Relaxed crystal structures

La5Si2Te2 (Cmce), relaxed in r2SCAN:
{"group": "Cmce", "cell": {"a": 16.092, "b": 8.242, "c": 8.235}, "sites": [["La", "4a", 0, 0, 0], ["La", "16g", 0.1262, 0.1761, 0.3247], ["Si", "8f", 0, 0.1099, 0.611], ["Te", "8d", 0.2086, 0, 0]]}

Sc4NiIr2 (R-3m), relaxed in r2SCAN:
{"group": "R-3m", "cell": {"a": 4.494, "c": 21.959}, "sites": [["Sc", "6c", 0, 0, 0.1266], ["Sc", "6c", 0, 0, 0.3775], ["Ni", "3a", 0, 0, 0], ["Ir", "6c", 0, 0, 0.2523]]}

Ti5Ni3 (P4/mmm), relaxed in r2SCAN:
{"group": "P4/mmm", "cell": {"a": 2.997, "c": 12.684}, "sites": [["Ti", "1a", 0, 0, 0], ["Ti", "2g", 0, 0, 0.2375], ["Ti", "2h", 0.5, 0.5, 0.3801], ["Ni", "1b", 0, 0, 0.5], ["Ni", "2h", 0.5, 0.5, 0.1112]]}

Ti5Ni3 (Cmcm), relaxed in r2SCAN:
{"group": "Cmcm", "cell": {"a": 2.902, "b": 39.891, "c": 4.013}, "sites": [["Ti", "4c", 0, 0.0334, 0.25], ["Ti", "4c", 0, 0.4165, 0.25], ["Ti", "4c", 0, 0.6513, 0.25], ["Ti", "4c", 0, 0.8034, 0.25], ["Ti", "4c", 0, 0.7306, 0.25], ["Ni", "4c", 0, 0.4802, 0.25], ["Ni", "4c", 0, 0.0971, 0.25], ["Ni", "4c", 0, 0.8644, 0.25]]}

Zr4NiP (P4/mcc), relaxed in r2SCAN:
{"group": "P4/mcc", "cell": {"a": 6.45, "c": 5.35}, "sites": [["Zr", "8m", 0.1589, 0.3384, 0], ["Ni", "2a", 0, 0, 0.25], ["P", "2c", 0.5, 0.5, 0.25]]}

Zr4NiP (I422), relaxed in r2SCAN:
{"group": "I422", "cell": {"a": 6.41, "c": 5.385}, "sites": [["Zr", "8j", 0.1617, 0.6617, 0.25], ["Ni", "2a", 0, 0, 0], ["P", "2b", 0, 0, 0.5]]}

Sc4NiIr2 (I4/mmm), relaxed in r2SCAN:
{"group": "I4/mmm", "cell": {"a": 3.141, "c": 25.495}, "sites": [["Sc", "4e", 0, 0, 0.4382], ["Sc", "4e", 0, 0, 0.3081], ["Ni", "2a", 0, 0, 0], ["Ir", "4e", 0, 0, 0.1288]]}
